Relaxed crystal structures

In3TaS4 (I-43m), relaxed in PBE:
{"group": "I-43m", "cell": {"a": 7.716}, "sites": [["Ta", "2a", 0, 0, 0], ["In", "6b", 0, 0.5, 0.5], ["S", "8c", 0.171, 0.171, 0.171]]}

In4SiS4 (P-421c), relaxed in PBE:
{"group": "P-42_1c", "cell": {"a": 8.078, "c": 8.222}, "sites": [["Si", "2a", 0, 0, 0], ["S", "8e", 0.0646, 0.2163, 0.1389], ["In", "8e", 0.3713, 0.2457, 0.9508]]}

InS (C2/m), relaxed in PBE:
{"group": "C2/m", "cell": {"a": 24.018, "b": 3.918, "c": 9.563, "beta": 125.78}, "sites": [["In", "4i", 0.9539, 0, 0.0459], ["In", "4i", 0.356, 0, 0.2016], ["In", "4i", 0.2803, 0, 0.8428], ["S", "4i", 0.4718, 0, 0.2423], ["S", "4i", 0.8277, 0, 0.7701], ["S", "4i", 0.8509, 0, 0.3657]]}

InS (C2/c), relaxed in PBE:
{"group": "C2/c", "cell": {"a": 10.412, "b": 6.013, "c": 7.93, "beta": 114.53}, "sites": [["In", "8f", 0.1424, 0.0676, 0.0755], ["S", "8f", 0.1932, 0.4947, 0.0865]]}

InS (Pccn), relaxed in PBE:
{"group": "Pccn", "cell": {"a": 9.486, "b": 6.004, "c": 7.937}, "sites": [["In", "8e", 0.1075, 0.1842, 0.8677], ["S", "8e", 0.0566, 0.7558, 0.8805]]}

In3GaS4 (P1), relaxed in PBE:
{"group": "P1", "cell": {"a": 5.982, "b": 5.789, "c": 7.788, "alpha": 110.8, "beta": 111.48, "gamma": 60.92}, "sites": [["Ga", "1a", 0.0748, 0.21, 0.0755], ["In", "1a", 0.9413, 0.7862, 0.9329], ["In", "1a", 0.7873, 0.8966, 0.4152], ["In", "1a", 0.2132, 0.0461, 0.5745], ["S", "1a", 0.7135, 0.6393, 0.0739], ["S", "1a", 0.305, 0.2822, 0.9236], ["S", "1a", 0.3083, 0.2723, 0.3936], ["S", "1a", 0.693, 0.672, 0.5912]]}

In2S3 (Pmmn), relaxed in PBE:
{"group": "Pmmn", "origin": 2, "cell": {"a": 13.236, "b": 4.025, "c": 5.68}, "sites": [["In", "4f", 0.1069, 0.25, 0.0302], ["S", "4f", 0.9315, 0.25, 0.2301], ["S", "2a", 0.25, 0.25, 0.2924]]}

InS (C2/m), relaxed in PBE:
{"group": "C2/m", "cell": {"a": 11.255, "b": 3.997, "c": 5.852, "beta": 121.04}, "sites": [["In", "4i", 0.1425, 0, 0.0927], ["S", "4i", 0.1961, 0, 0.6975]]}

LiIn5S4 (F-43m), relaxed in PBE:
{"group": "F-43m", "cell": {"a": 11.486}, "sites": [["In", "4a", 0, 0, 0], ["Li", "4b", 0.5, 0.5, 0.5], ["In", "16e", 0.1391, 0.1391, 0.1391], ["S", "16e", 0.3671, 0.3671, 0.3671]]}
